Relaxed surfaces of HfAu8 (P-31m)

Miller indices refer to the conventional cell with roughly a = 5.0 Å, c = 7.1 Å. A slab's termination, or an adsorbate's site, needn't be the most stable one. Unless it was free, the lattice is the bulk crystal's, which may come from another functional.

A (0001) slab with CO2H added as an adsorbate (16 Au, 1 C, 1 H, 2 Hf and 2 O atoms), relaxed in r2SCAN with the first 12 atoms held:
22
Lattice="5.0451 0 0 -2.5226 4.3692 0 0 0 27.0815" pbc="T T F"
Au 3.404 0 6.274
Au 0.821 1.421 6.274
Au -1.702 2.948 6.274
Hf 0 0 8.597
Au 2.523 1.456 8.736
Au 0 2.913 8.736
Au 1.646 0 11.081
Au -0.823 1.425 11.081
Au 1.7 2.944 11.081
Au 3.399 0 13.501
Au 0.823 1.425 13.501
Au -1.7 2.944 13.501
Hf 0.053 0.036 15.922
Au 2.561 1.465 15.908
Au 0.044 2.955 15.888
Au -0.371 1.467 18.291
Au 2.167 3.021 18.301
Au 2.158 0.112 18.459
C -0.361 3.954 20.492
O 0.135 2.899 20.829
H 1.218 1.181 20.992
O 1.602 0.378 21.387

A (0001) slab with CO2H added as an adsorbate (16 Au, 1 C, 1 H, 2 Hf and 2 O atoms), relaxed in r2SCAN with the first 12 atoms held:
22
Lattice="5.0451 0 0 -2.5226 4.3692 0 0 0 27.0815" pbc="T T F"
Au 3.404 0 6.274
Au 0.821 1.421 6.274
Au -1.702 2.948 6.274
Hf 0 0 8.597
Au 2.523 1.456 8.736
Au 0 2.913 8.736
Au 1.646 0 11.081
Au -0.823 1.425 11.081
Au 1.7 2.944 11.081
Au 3.399 0 13.501
Au 0.823 1.425 13.501
Au -1.7 2.944 13.501
Hf 0.017 0 15.931
Au 2.575 1.482 15.895
Au 0.052 2.887 15.895
Au 1.643 0 18.14
Au -0.76 1.461 18.424
Au 1.762 2.908 18.424
C 3.858 0 20.217
O 2.691 0 20.573
H 0.665 0 20.733
O 4.82 0 21.13

A (0001) slab (16 Au and 2 Hf atoms), relaxed in r2SCAN with the first 12 atoms held:
18
Lattice="5.0451 0 0 -2.5226 4.3692 0 0 0 27.0815" pbc="T T F"
Au 3.404 0 6.274
Au 0.821 1.421 6.274
Au -1.702 2.948 6.274
Hf 0 0 8.597
Au 2.523 1.456 8.736
Au 0 2.913 8.736
Au 1.646 0 11.081
Au -0.823 1.425 11.081
Au 1.7 2.944 11.081
Au 3.399 0 13.501
Au 0.823 1.425 13.501
Au -1.7 2.944 13.501
Au 2.525 1.457 15.858
Au 0.003 2.913 15.858
Hf 0.002 0 16.011
Au 1.647 0 18.336
Au -0.813 1.421 18.339
Au 1.709 2.949 18.339

A (0001) slab with CO2H added as an adsorbate (16 Au, 1 C, 1 H, 2 Hf and 2 O atoms), relaxed in r2SCAN with the first 12 atoms held:
22
Lattice="5.0451 0 0 -2.5226 4.3692 0 0 0 27.0815" pbc="T T F"
Au 3.404 0 6.274
Au 0.821 1.421 6.274
Au -1.702 2.948 6.274
Hf 0 0 8.597
Au 2.523 1.456 8.736
Au 0 2.913 8.736
Au 1.646 0 11.081
Au -0.823 1.425 11.081
Au 1.7 2.944 11.081
Au 3.399 0 13.501
Au 0.823 1.425 13.501
Au -1.7 2.944 13.501
Au 2.509 1.434 15.9
Au -0.007 2.897 15.852
Hf 2.528 4.336 15.937
Au 4.205 1.351 18.238
Au 1.649 2.893 18.275
Au -0.934 4.286 18.312
O 1.366 2.747 20.489
O -0.484 4.063 20.523
C 0.441 3.394 21.038
H 0.448 3.369 22.141
